Relaxed crystal structures

Ti2SiO5 (I41/amd), relaxed in r2SCAN+U:
{"group": "I4_1/amd", "origin": 2, "cell": {"a": 5.399, "c": 12.902}, "sites": [["Ti", "8c", 0, 0, 0], ["Si", "4b", 0, 0.25, 0.375], ["O", "4a", 0, 0.75, 0.125], ["O", "16h", 0, 0.0005, 0.3054]]}

Ti2SiO5 (I41/amd), relaxed in r2SCAN:
{"group": "I4_1/amd", "origin": 2, "cell": {"a": 5.36, "c": 12.957}, "sites": [["Ti", "8c", 0, 0, 0], ["Si", "4b", 0, 0.25, 0.375], ["O", "4a", 0, 0.75, 0.125], ["O", "16h", 0, 1.0007, 0.305]]}

Ti2SiO6 (Fdd2), relaxed in r2SCAN+U:
{"group": "Fdd2", "cell": {"a": 5.43, "b": 17.664, "c": 8.513}, "sites": [["Ti", "16b", 0.0151, 0.4136, 0], ["Si", "8a", 0, 0, 0.1366], ["O", "16b", 0.2474, -0.001, 0.0232], ["O", "16b", -0.018, 0.0753, 0.2512], ["O", "16b", -0.0073, 0.0978, 0.7101]]}
